Relaxed crystal structures

Sn4S5 (I4/m), relaxed in r2SCAN:
{"group": "I4/m", "cell": {"a": 8.882, "c": 5.578}, "sites": [["S", "2a", 0, 0, 0], ["Sn", "8h", 0.2923, 0.0939, 0], ["S", "8h", 0.1888, 0.3995, 0]]}

In4Se5 (I4/m), relaxed in r2SCAN:
{"group": "I4/m", "cell": {"a": 8.929, "c": 5.743}, "sites": [["Se", "2a", 0, 0, 0], ["In", "8h", 0.2944, 0.0932, 0], ["Se", "8h", 0.1977, 0.399, 0]]}
